Relaxed structures from a DFT study of interstitial H near the interface of SiO2 on 4H-SiC(1-100)

They can include metastable forms and reference structures, such as a clean host or a free molecule. Learned potentials proposed many of the starting structures, and made any amorphous part.

A periodic cell (C160H9O138Si224, charge -1), relaxed in HSE06:
531
Lattice="12.3112 10.0772 0 -12.3112 10.0772 0 -0.1149 0.7693 25.09" pbc="T T T"
Si -4.683 5.156 0.212
Si 4.535 5.274 0.179
C -4.545 7.062 0.215
C 7.769 7.062 0.197
C -7.703 7.182 0.174
C 1.497 7.177 0.25
C 4.616 7.188 0.155
H -9.269 10.021 0.186
H 3.042 10.025 0.185
Si -4.678 15.228 0.158
Si 4.526 15.346 0.187
Si 1.487 5.288 0.327
Si 1.482 15.366 0.333
C 1.494 17.255 0.252
Si -1.56 5.138 0.373
C -1.567 7.029 0.38
Si -1.557 15.218 0.361
C -1.565 17.111 0.371
C -6.226 14.647 1.048
Si 3.035 2.782 1.134
Si -9.252 7.756 1.141
Si -6.143 7.762 1.068
Si 3.066 7.758 1.133
Si 6.174 7.762 1.056
Si -6.209 12.762 1.144
Si 3.029 12.857 1.136
C -3.155 14.613 1.133
C 6.075 14.648 1.071
Si -0.009 2.643 1.172
Si -3.121 2.691 1.244
C -3.154 4.535 1.153
C -0.004 4.53 1.189
C 3.043 4.675 1.195
Si 9.217 7.748 1.203
Si -3.094 7.75 1.212
Si -0.025 7.754 1.191
C -9.262 9.625 1.21
C -6.139 9.646 1.175
C -3.114 9.646 1.197
C -0.07 9.633 1.209
C 3.049 9.626 1.208
C 6.174 9.649 1.172
C 9.197 9.647 1.193
Si -0.013 12.722 1.174
Si -3.121 12.77 1.238
Si 6.099 12.764 1.154
C -0.008 14.609 1.192
C 3.036 14.749 1.201
Si -0.028 17.832 1.191
C -0.071 19.711 1.208
C 1.536 2.084 2.042
Si -7.712 10.276 2.032
Si 4.599 10.275 2.03
C -7.754 12.175 2.014
C 1.532 12.16 2.044
C 4.553 12.174 2.016
C -1.562 2.075 2.084
Si -10.806 10.267 2.051
Si -4.641 10.262 2.1
Si -1.583 10.259 2.107
Si 1.505 10.267 2.052
Si 7.67 10.262 2.099
Si 10.728 10.258 2.106
C -4.674 12.158 2.077
C -1.564 12.153 2.085
C 7.637 12.158 2.08
Si -6.2 5.214 2.887
Si -3.127 5.209 2.931
Si 6.119 5.213 2.872
C -6.159 7.113 2.867
C 3.06 7.136 2.923
C 6.154 7.113 2.857
Si -3.128 15.285 2.917
C 3.056 17.213 2.93
Si -0.022 5.198 2.958
Si 3.052 5.25 2.955
C -3.1 7.105 2.962
C -0.021 7.098 2.951
Si -0.026 15.275 2.959
Si 3.047 15.326 2.961
C -3.099 17.181 2.955
C -0.022 17.176 2.952
Si -1.564 2.701 3.842
Si 1.519 2.705 3.822
C -4.665 4.592 3.812
C -1.578 4.589 3.825
C 1.518 4.595 3.849
C 4.594 4.599 3.808
Si -4.644 7.734 3.82
Si -1.559 7.73 3.844
Si 1.518 7.745 3.828
Si 4.609 7.75 3.785
Si 7.668 7.732 3.814
Si -7.705 7.751 3.791
C -10.806 9.634 3.829
C -7.711 9.639 3.812
C 1.504 9.633 3.829
C 4.599 9.639 3.81
Si -7.734 12.786 3.803
Si -4.656 12.782 3.834
Si -1.567 12.779 3.842
Si 1.515 12.782 3.824
Si 4.572 12.785 3.805
Si 7.655 12.781 3.836
C -4.663 14.669 3.805
C -1.583 14.667 3.824
C 4.587 14.676 3.816
Si -1.561 17.806 3.842
Si 1.516 17.823 3.831
C -4.639 9.622 3.856
C -1.571 9.619 3.863
C 7.672 9.621 3.853
C 10.741 9.618 3.861
C 1.513 14.672 3.852
Si -0.026 0.184 4.725
C -0.024 2.081 4.714
Si -9.258 10.261 4.703
Si -6.184 10.264 4.713
Si -3.104 10.259 4.739
Si -0.028 10.261 4.727
Si 3.051 10.26 4.702
Si 6.127 10.263 4.71
Si 9.207 10.258 4.736
C -9.261 12.157 4.704
C -6.195 12.157 4.696
C -3.109 12.156 4.723
C -0.028 12.159 4.716
C 3.046 12.157 4.705
C 6.114 12.157 4.694
C 9.204 12.156 4.72
Si -4.652 5.227 5.592
Si -1.571 5.226 5.601
Si 1.51 5.227 5.621
Si 4.594 5.228 5.585
C -7.712 7.124 5.578
C -4.642 7.119 5.596
C -1.563 7.116 5.615
C 1.514 7.121 5.61
C 4.601 7.124 5.573
C 7.67 7.118 5.591
Si -4.65 15.303 5.588
Si -1.575 15.303 5.602
Si 1.505 15.304 5.623
Si 4.588 15.305 5.59
C -1.563 17.193 5.613
C 1.512 17.199 5.613
Si -0.031 2.708 6.484
C -3.105 4.597 6.483
C -0.04 4.598 6.499
C 3.058 4.598 6.497
Si -6.178 7.747 6.476
Si -3.102 7.746 6.493
Si -0.029 7.744 6.504
Si 3.061 7.743 6.481
Si 6.135 7.746 6.472
C -9.261 9.633 6.481
C -6.178 9.635 6.483
C -3.097 9.634 6.507
C -0.029 9.632 6.5
C 3.047 9.632 6.478
C 6.132 9.634 6.479
C 9.215 9.633 6.503
Si -9.264 12.784 6.474
Si -6.185 12.783 6.463
Si -3.102 12.785 6.496
Si -0.036 12.786 6.488
Si 3.041 12.784 6.473
Si 6.124 12.783 6.459
Si 9.211 12.784 6.491
C -6.188 14.671 6.468
C -3.108 14.674 6.488
C -0.044 14.675 6.503
C 3.051 14.675 6.501
C 6.12 14.671 6.468
Si -3.102 17.821 6.491
Si -0.03 17.82 6.505
Si 3.059 17.821 6.486
C -0.027 19.709 6.497
C -7.72 12.158 7.331
C 4.587 12.158 7.324
C 7.664 12.16 7.347
C -1.558 2.091 7.392
C 1.5 2.082 7.356
Si -10.801 10.265 7.374
Si -7.72 10.263 7.356
Si -4.639 10.268 7.373
Si -1.559 10.27 7.397
Si 1.507 10.265 7.375
Si 4.588 10.262 7.35
Si 7.672 10.266 7.366
Si 10.754 10.269 7.392
C -4.647 12.161 7.357
C -1.562 12.169 7.399
C 1.496 12.16 7.359
C -6.169 7.121 8.243
C 6.145 7.12 8.24
Si -6.186 15.306 8.238
Si 6.119 15.306 8.234
Si -3.102 5.233 8.262
Si -0.048 5.23 8.282
Si 3.058 5.227 8.284
C -3.1 7.126 8.267
C -0.037 7.123 8.286
C 3.062 7.121 8.266
Si -3.104 15.309 8.27
Si -0.053 15.307 8.287
Si 3.049 15.304 8.288
C -3.1 17.202 8.266
C -0.039 17.199 8.289
C 3.061 17.199 8.272
Si 1.491 2.703 9.125
C -4.656 4.601 9.09
C 1.491 4.593 9.146
Si -7.69 7.738 9.143
Si 1.515 7.748 9.15
Si 4.622 7.736 9.136
Si -4.637 7.755 9.147
Si 7.676 7.753 9.146
C -10.806 9.634 9.149
C -7.712 9.622 9.121
C -4.631 9.64 9.142
C 4.594 9.62 9.112
C 7.682 9.639 9.134
Si -7.715 12.788 9.084
Si -4.648 12.792 9.127
Si 1.484 12.78 9.128
Si 4.59 12.787 9.075
Si 7.663 12.791 9.113
C -4.656 14.679 9.107
Si -1.556 2.719 9.18
C -1.582 4.611 9.208
C 4.613 4.599 9.171
Si -1.579 7.754 9.181
C -1.554 9.643 9.174
C 1.501 9.635 9.152
C 10.761 9.643 9.167
Si -1.561 12.796 9.189
C -1.586 14.688 9.216
C 1.483 14.67 9.155
C 4.605 14.677 9.166
Si -1.581 17.83 9.184
Si 1.512 17.824 9.154
C -9.257 12.13 9.911
C 3.051 12.129 9.906
C 6.108 12.154 9.944
Si -9.249 10.233 10.006
Si 3.061 10.233 10.003
Si -6.181 10.274 9.994
Si -3.095 10.281 10.043
Si 6.127 10.271 9.977
Si 9.22 10.282 10.031
C -6.199 12.159 9.966
C -3.116 12.164 10.022
C 9.196 12.165 10.004
C -0.01 2.104 10.101
Si -0.022 10.276 10.084
C -0.016 12.181 10.109
Si -0.017 20.353 10.076
Si -4.666 5.242 10.835
Si 1.486 5.242 10.913
C -7.648 7.12 10.926
C -4.633 7.14 10.926
C 1.52 7.132 10.924
C 4.665 7.121 10.918
C 7.68 7.143 10.925
Si -4.667 15.319 10.861
Si 1.469 15.317 10.928
C 1.514 17.208 10.93
Si 4.656 5.228 10.987
Si -1.593 5.264 11.015
C -1.599 7.157 10.985
Si -1.598 15.339 11.028
Si 4.641 15.303 10.979
C -1.604 17.235 10.989
Si -9.271 12.784 11.61
Si 3.032 12.782 11.605
C 3.036 4.595 11.733
C 6.137 9.69 11.736
Si -6.238 12.773 11.725
Si 6.064 12.762 11.695
C 3.026 14.67 11.739
C -3.194 4.576 11.771
Si 3.112 7.704 11.763
Si -6.136 7.811 11.824
Si -0.029 7.767 11.802
Si 6.173 7.816 11.814
C -9.234 9.575 11.786
C 3.076 9.576 11.783
C -6.172 9.685 11.756
C -3.092 9.701 11.827
C 9.227 9.71 11.814
Si -3.103 12.769 11.796
Si 9.21 12.776 11.772
C -3.194 14.648 11.792
C 6.204 14.633 11.84
Si -0.034 17.845 11.809
Si 3.106 17.779 11.769
Si -0.006 2.762 11.918
C -0.043 4.657 11.921
Si -3.138 7.826 11.86
C -0.016 9.63 11.877
Si -0.018 12.837 11.93
C -6.099 14.645 11.889
C -0.059 14.734 11.95
Si -3.141 17.911 11.864
C -0.01 19.712 11.866
Si -7.718 10.289 12.643
Si 4.596 10.289 12.636
Si 7.651 10.349 12.632
C 1.612 12.132 12.647
C -7.793 12.177 12.585
C -4.706 12.207 12.642
C 4.514 12.179 12.581
C 7.605 12.212 12.606
C -1.576 2.105 12.686
C 1.621 2.061 12.656
Si -10.737 10.23 12.687
Si 1.572 10.226 12.687
Si -4.662 10.339 12.667
C -1.578 12.164 12.714
Si -1.551 10.291 12.783
Si 10.773 10.312 12.759
O -3.621 4.943 13.127
O -3.598 15.021 13.147
O 3.283 6.934 13.213
O 3.271 17.003 13.217
O -0.072 7.105 13.299
O -0.085 17.191 13.307
Si 2.998 5.345 13.438
O -5.923 7.504 13.448
O 6.371 7.514 13.435
Si 2.967 15.417 13.445
O -3.339 7.563 13.485
Si 7.149 14.522 13.503
O -3.359 17.669 13.487
Si 0.089 5.513 13.611
Si -5.129 14.541 13.588
H -1.646 2.479 13.716
H -1.646 12.55 13.741
Si 0.048 15.601 13.662
O 7.314 12.911 13.85
O 2.137 2.535 13.935
O 2.119 12.61 13.923
O -4.986 12.914 13.882
H -7.678 9.834 14.047
H 4.64 9.835 14.04
O 7.598 9.758 14.14
Si -8.532 12.873 14.124
Si 3.756 12.866 14.117
O 1.572 5.255 14.177
O -10.566 9.719 14.213
O -4.698 9.72 14.176
O 1.736 9.715 14.214
O 1.547 15.335 14.192
O 4.021 4.42 14.298
Si -4.649 8.094 14.32
Si 7.633 8.132 14.31
O -1.5 9.799 14.341
O 10.884 9.884 14.324
O 3.985 14.491 14.312
O -5.699 5.109 14.834
O -0.903 5.102 14.813
O -0.941 15.238 14.878
O -5.537 15.19 14.978
O -8.072 12.199 15.487
O 4.18 12.179 15.486
O 2.802 7.744 15.739
Si 1.77 8.999 15.664
O 2.807 17.82 15.729
Si 1.771 19.077 15.66
O -4.637 7.801 15.905
O 7.583 7.907 15.889
Si -1.125 9.417 15.877
O 0.24 18.607 15.934
Si -1.109 19.523 15.856
O 0.24 8.533 15.951
O -1.224 3.088 16.436
Si -0.926 4.675 16.375
O 5.078 6.395 16.447
Si 6.116 15.228 16.369
O -7.213 6.41 16.467
O 9.896 8.802 16.477
O -1.305 13.216 16.467
Si -1.04 14.821 16.462
Si -6.091 15.295 16.518
O -2.348 8.679 16.604
O -10.002 10.088 16.746
O 2.29 10.093 16.749
O -0.801 10.73 16.724
Si -8.312 7.526 16.821
Si 4.007 7.517 16.825
O 11.594 10.699 16.78
Si -8.032 12.941 16.931
Si 4.184 12.926 16.925
O -6.745 13.877 16.992
O 5.481 13.865 16.958
O 3.021 3.866 17.125
O 0.504 4.925 17.131
O -2.14 5.411 17.122
O -7.664 9.018 17.074
O 4.629 9.023 17.086
O 2.954 13.953 17.124
O -4.844 5.224 17.2
Si -3.796 8.325 17.23
Si 8.469 8.456 17.178
O 0.434 15.029 17.178
O -2.215 15.551 17.234
Si -0.622 12.131 17.44
Si -0.552 2.032 17.46
O -4.92 15.557 17.523
O 0.993 2.428 17.713
Si -8.686 10.149 17.706
Si 3.599 10.143 17.715
O 0.936 12.509 17.659
Si 1.589 3.928 17.842
Si 1.512 14.01 17.841
O 7.773 9.79 17.894
O -8.087 11.642 17.91
O 4.176 11.647 17.923
Si -3.497 5.498 17.999
O -4.56 9.565 17.975
O 3.257 7.108 18.21
O 3.252 17.187 18.199
O -3.627 7.101 18.313
O -3.649 17.423 18.276
Si -3.466 15.678 18.356
O -1.228 2.139 18.914
O -1.228 12.144 18.921
O -3.64 13.96 18.855
O -3.45 4.362 19.166
O -9.075 9.592 19.18
O 3.204 9.592 19.188
O 1.831 4.332 19.385
O 1.784 14.365 19.395
Si -8.998 8.009 19.545
Si -4.33 10.088 19.531
Si 7.996 10.226 19.459
Si 3.341 8.011 19.55
O -2.745 9.694 19.626
O 9.566 9.834 19.635
H -2.934 15.927 19.725
O 7.863 11.88 19.795
O -4.529 11.675 19.911
O -7.558 7.695 20.192
O 4.809 7.753 20.157
Si -3.824 13.194 20.23
Si 8.555 13.311 20.322
O -0.621 8.129 20.372
O 6.99 9.319 20.42
O 2.032 17.717 20.424
O -0.648 18.238 20.367
Si -1.015 2.15 20.517
O 2.083 7.616 20.46
O -5.316 9.155 20.472
Si -1.064 12.207 20.522
Si -1.672 19.455 20.74
Si -1.649 9.345 20.751
Si 1.22 4.327 20.877
Si 1.167 14.394 20.884
O 0.213 3.071 21.013
Si 6.118 8.067 21.046
O -0.791 10.689 21.046
O 11.529 10.712 21.041
O 0.14 13.157 21.04
O -2.389 2.788 21.07
O 0.415 5.727 21.075
Si 0.623 7.336 21.077
Si -6.25 7.97 21.09
O -2.468 12.777 21.053
O 0.393 15.814 21.071
Si 0.584 17.422 21.064
O -5.45 6.571 21.279
O 6.944 6.688 21.259
O -4.496 14.253 21.358
O 7.799 14.214 21.474
O 2.44 4.13 21.961
O -2.633 8.96 21.97
O 9.661 8.982 21.957
O 2.399 14.2 21.966
Si -4.481 15.694 22.115
Si -4.525 5.6 22.192
O -3.105 6.416 22.36
O -3.062 16.498 22.383
O 5.495 8.374 22.509
O 0.641 7.888 22.585
O -6.841 8.294 22.553
O 0.633 17.968 22.576
Si -2.951 7.875 23.082
O -9.376 8.969 23.143
O 2.942 8.975 23.136
Si -2.942 17.965 23.073
Si 2.745 4.5 23.503
Si 2.726 14.575 23.503
Si -7.839 8.912 23.631
Si 4.486 8.932 23.609
Si 1.414 8.789 23.655
O -11.548 10.295 23.704
O 0.768 10.296 23.706
O -4.976 15.519 23.688
Si 1.402 18.861 23.653
O -4.989 5.433 23.75
O 4.09 5.414 23.765
O -7.329 10.47 23.75
O 4.969 10.497 23.759
O 4.079 15.485 23.772
O 1.46 5.41 23.924
O -4.318 8.224 23.932
O 8.004 8.252 23.926
O -1.813 10.936 23.918
O 10.495 10.948 23.914
O -4.658 10.965 23.885
O 7.649 10.984 23.881
O 1.451 15.492 23.929
H -1.607 15.566 24.044
H -1.631 5.488 24.053
O -1.675 8.092 24.065
O -1.667 18.195 24.06
Si -0.327 1.032 24.581
O 2.864 3.258 24.582
Si -0.326 11.109 24.582
Si -6.133 11.18 24.57
Si 6.175 11.194 24.572
Si -3.236 11.277 24.619
Si 9.072 11.282 24.62
O 2.851 13.335 24.584
O -0.087 2.648 24.786
O -0.091 12.725 24.788
O -6.353 12.786 24.762
O 5.959 12.8 24.768
O -3.225 12.895 24.832
O 9.086 12.902 24.835
